Relaxed crystal structures

La5RhBi2 (Pnma), relaxed in r2SCAN+rVV10:
{"group": "Pnma", "cell": {"a": 12.981, "b": 9.317, "c": 8.446}, "sites": [["La", "4c", 0.0036, 0.25, 0.046], ["La", "4c", 0.1954, 0.25, 0.6201], ["La", "4c", 0.2994, 0.25, 0.1456], ["La", "8d", 0.0626, 0.5396, 0.3128], ["Rh", "4c", 0.0121, 0.25, 0.43], ["Bi", "8d", 0.1743, 0.0067, 0.9207]]}

FeRh5Ga4 (P4/mmm), relaxed in r2SCAN+rVV10:
{"group": "P4/mmm", "cell": {"a": 2.99, "c": 14.934}, "sites": [["Fe", "1a", 0, 0, 0], ["Rh", "1d", 0.5, 0.5, 0.5], ["Rh", "2h", 0.5, 0.5, 0.1005], ["Rh", "2h", 0.5, 0.5, 0.3004], ["Ga", "2g", 0, 0, 0.1979], ["Ga", "2g", 0, 0, 0.3995]]}

Cr2Rh3 (I4/mmm), relaxed in r2SCAN+rVV10:
{"group": "I4/mmm", "cell": {"a": 2.684, "c": 18.568}, "sites": [["Cr", "4e", 0, 0, 0.4009], ["Rh", "2a", 0, 0, 0], ["Rh", "4e", 0, 0, 0.1976]]}

Cr2Rh3 (Cmcm), relaxed in r2SCAN+rVV10:
{"group": "Cmcm", "cell": {"a": 13.544, "b": 4.619, "c": 4.277}, "sites": [["Rh", "4c", 0, 0.3218, 0.25], ["Rh", "8g", 0.1976, 0.3314, 0.25], ["Cr", "8g", 0.4001, 0.3261, 0.25]]}

NpRhGa5 (P4/mmm), relaxed in r2SCAN+rVV10:
{"group": "P4/mmm", "cell": {"a": 4.289, "c": 6.797}, "sites": [["Np", "1a", 0, 0, 0], ["Rh", "1b", 0, 0, 0.5], ["Ga", "1c", 0.5, 0.5, 0], ["Ga", "4i", 0, 0.5, 0.3029]]}

MnRh3 (Pm-3m), relaxed in r2SCAN+rVV10:
{"group": "Pm-3m", "cell": {"a": 3.785}, "sites": [["Mn", "1a", 0, 0, 0], ["Rh", "3c", 0, 0.5, 0.5]]}

Nb6FeRh (Pm-3), relaxed in r2SCAN+rVV10:
{"group": "Pm-3", "cell": {"a": 5.114}, "sites": [["Nb", "6f", 0.2487, 0, 0.5], ["Fe", "1a", 0, 0, 0], ["Rh", "1b", 0.5, 0.5, 0.5]]}

Nb6FeRh (Pm-3), relaxed in r2SCAN:
{"group": "Pm-3", "cell": {"a": 5.129}, "sites": [["Nb", "6f", 0.2487, 0, 0.5], ["Fe", "1a", 0, 0, 0], ["Rh", "1b", 0.5, 0.5, 0.5]]}
